Relaxed structures from a DFT study of these cases:
- Ru in place of one Mo atom 0.6 Å below the Si-terminated Mo3Si(110) surface
- Ru in place of one Mo atom 1.5 Å below the Si-terminated Mo3Si(110) surface
- Ru in place of one Mo atom 2.4 Å below the Si-terminated Mo3Si(110) surface
- Ru in place of one Mo atom 4.1 Å below the Si-terminated Mo3Si(110) surface

They can include metastable forms, forms that only their symmetry keeps from distorting, and reference structures, such as a clean host or a free molecule. Many lattices were held, and may come from another functional. Learned potentials proposed many of the starting structures, and made any amorphous part.

A slab (35 Mo, 1 Ru and 16 Si atoms), relaxed in rev-vdW-DF2 with the first 16 atoms held:
52
Lattice="8.4742 0 0 -2.8247 7.9895 0 0 0 23.9" pbc="T T F"
Si 0 0 5.5
Si 4.237 0 5.5
Si -1.412 3.995 5.5
Si 2.825 3.995 5.5
Mo 6.356 1.498 6.365
Mo 0.706 2.497 6.365
Mo 0.706 5.493 6.365
Mo 3.531 6.491 6.365
Mo 2.119 0 7.23
Mo 3.531 1.997 7.23
Mo 4.943 3.995 7.23
Mo -2.119 5.992 7.23
Mo 7.768 0.499 8.095
Mo -0.706 3.495 8.095
Mo 2.119 4.494 8.095
Mo 2.119 7.49 8.095
Si 1.412 1.997 8.933
Si 5.653 1.995 8.935
Si 0.002 5.991 8.935
Si 4.237 5.993 8.933
Mo 3.517 0.514 9.836
Mo 3.551 3.481 9.825
Mo 6.337 4.502 9.836
Mo -2.099 7.476 9.835
Mo 6.36 0 10.664
Mo -0.704 1.993 10.664
Mo 0.707 3.994 10.666
Mo 2.119 5.991 10.666
Mo 2.118 1.5 11.556
Mo 4.945 2.495 11.56
Mo 4.941 5.493 11.556
Mo -0.699 6.486 11.557
Si 4.238 0.003 12.411
Si 2.824 3.995 12.419
Si 7.059 3.992 12.411
Si -2.818 7.985 12.422
Mo 6.427 1.448 13.251
Mo 0.615 2.55 13.263
Mo 0.801 5.426 13.278
Mo 3.45 6.559 13.263
Mo 3.517 2.006 14.127
Mo 4.93 4.005 14.127
Mo -2.093 5.973 14.113
Mo -0.68 7.971 14.113
Ru 7.947 0.373 14.983
Mo -0.789 3.537 15.071
Mo 2.201 4.436 15.094
Mo 2.052 7.556 15.071
Si 5.734 1.938 15.628
Si 1.302 2.008 15.633
Si 4.19 6.093 15.633
Si 0.087 5.93 15.656

A slab (35 Mo, 1 Ru and 16 Si atoms), relaxed in rev-vdW-DF2 with the first 16 atoms held:
52
Lattice="8.4742 0 0 -2.8247 7.9895 0 0 0 23.9" pbc="T T F"
Si 0 0 5.5
Si 4.237 0 5.5
Si -1.412 3.995 5.5
Si 2.825 3.995 5.5
Mo 6.356 1.498 6.365
Mo 0.706 2.497 6.365
Mo 0.706 5.493 6.365
Mo 3.531 6.491 6.365
Mo 2.119 0 7.23
Mo 3.531 1.997 7.23
Mo 4.943 3.995 7.23
Mo -2.119 5.992 7.23
Mo 7.768 0.499 8.095
Mo -0.706 3.495 8.095
Mo 2.119 4.494 8.095
Mo 2.119 7.49 8.095
Si 1.41 1.997 8.932
Si 5.651 1.995 8.929
Si 0.002 5.993 8.932
Si 4.236 5.995 8.929
Mo 3.51 0.512 9.834
Mo 3.547 3.478 9.831
Mo 6.339 4.511 9.831
Mo -2.098 7.477 9.834
Mo 6.356 0 10.674
Mo -0.707 1.999 10.662
Mo 0.706 3.995 10.672
Mo 2.12 5.991 10.662
Mo 4.95 2.484 11.537
Mo 4.937 5.505 11.537
Mo 2.114 1.502 11.559
Mo -0.702 6.487 11.559
Si 8.472 0.001 12.409
Si 2.834 3.995 12.409
Si 7.052 3.994 12.409
Si 1.414 7.988 12.409
Mo 6.434 1.436 13.274
Mo 0.615 2.555 13.273
Mo 0.797 5.433 13.273
Mo 3.452 6.553 13.274
Ru 4.943 3.994 14.036
Mo 2.118 0 14.107
Mo 3.501 1.997 14.106
Mo -2.089 5.992 14.106
Mo 7.856 0.413 15.074
Mo -0.783 3.545 15.065
Mo 2.195 4.443 15.065
Mo 2.03 7.576 15.074
Si 5.711 1.983 15.627
Si 4.176 6.006 15.627
Si 1.332 2.043 15.652
Si 0.081 5.946 15.652

A slab (35 Mo, 1 Ru and 16 Si atoms), relaxed in rev-vdW-DF2 with the first 16 atoms held:
52
Lattice="8.4742 0 0 -2.8247 7.9895 0 0 0 23.9" pbc="T T F"
Si 0 0 5.5
Si 4.237 0 5.5
Si -1.412 3.995 5.5
Si 2.825 3.995 5.5
Mo 6.356 1.498 6.365
Mo 0.706 2.497 6.365
Mo 0.706 5.493 6.365
Mo 3.531 6.491 6.365
Mo 2.119 0 7.23
Mo 3.531 1.997 7.23
Mo 4.943 3.995 7.23
Mo -2.119 5.992 7.23
Mo 7.768 0.499 8.095
Mo -0.706 3.495 8.095
Mo 2.119 4.494 8.095
Mo 2.119 7.49 8.095
Si 1.413 1.997 8.932
Si 5.652 1.996 8.928
Si 0.005 5.989 8.93
Si 4.238 5.992 8.932
Mo 3.514 0.512 9.831
Mo 3.548 3.483 9.832
Mo 6.338 4.506 9.831
Mo -2.095 7.474 9.829
Mo -0.705 1.997 10.652
Mo 0.71 3.994 10.664
Mo 2.121 5.989 10.664
Mo 3.531 7.989 10.652
Mo 4.946 2.495 11.538
Mo 2.119 1.492 11.551
Mo 4.949 5.494 11.551
Mo -0.703 6.489 11.551
Si 8.449 0.018 12.419
Si -1.399 3.987 12.41
Si 2.833 3.989 12.414
Si 1.425 7.979 12.41
Ru 6.455 1.428 13.232
Mo 0.628 2.537 13.271
Mo 0.799 5.427 13.259
Mo 3.466 6.551 13.271
Mo 3.54 1.982 14.104
Mo 4.96 3.991 14.104
Mo -2.106 5.99 14.101
Mo -0.701 7.978 14.101
Mo 7.915 0.395 15.08
Mo -0.762 3.537 15.063
Mo 2.213 4.427 15.064
Mo 2.061 7.53 15.063
Si 5.771 1.912 15.553
Si 0.092 5.927 15.638
Si 1.371 2.027 15.651
Si 4.195 6.021 15.651

A slab (35 Mo, 1 Ru and 16 Si atoms), relaxed in rev-vdW-DF2 with the first 16 atoms held:
52
Lattice="8.4742 0 0 -2.8247 7.9895 0 0 0 23.9" pbc="T T F"
Si 0 0 5.5
Si 4.237 0 5.5
Si -1.412 3.995 5.5
Si 2.825 3.995 5.5
Mo 6.356 1.498 6.365
Mo 0.706 2.497 6.365
Mo 0.706 5.493 6.365
Mo 3.531 6.491 6.365
Mo 2.119 0 7.23
Mo 3.531 1.997 7.23
Mo 4.943 3.995 7.23
Mo -2.119 5.992 7.23
Mo 7.768 0.499 8.095
Mo -0.706 3.495 8.095
Mo 2.119 4.494 8.095
Mo 2.119 7.49 8.095
Si 1.411 1.998 8.929
Si 5.655 1.993 8.93
Si 0.001 5.991 8.935
Si 4.236 5.993 8.929
Mo 3.512 0.515 9.826
Mo 3.541 3.488 9.82
Mo 6.334 4.506 9.826
Mo -2.101 7.478 9.833
Mo -0.7 1.994 10.662
Mo 0.709 3.995 10.667
Mo 2.12 5.99 10.667
Mo 3.536 7.985 10.662
Mo 2.113 1.508 11.545
Ru 4.965 2.482 11.536
Mo 4.932 5.494 11.545
Mo -0.698 6.486 11.547
Si 4.232 0.016 12.398
Si 2.835 3.987 12.413
Si 7.045 3.994 12.398
Si -2.814 7.982 12.406
Mo 6.454 1.428 13.275
Mo 0.615 2.559 13.263
Mo 0.79 5.434 13.263
Mo 3.441 6.556 13.263
Mo 3.533 2 14.103
Mo 4.941 3.992 14.103
Mo -2.116 5.991 14.106
Mo -0.705 7.987 14.106
Mo 7.836 0.452 15.082
Mo -0.777 3.545 15.065
Mo 2.183 4.449 15.069
Mo 2.048 7.541 15.065
Si 1.351 2.044 15.632
Si 5.709 1.956 15.64
Si 0.064 5.948 15.639
Si 4.173 6.035 15.632
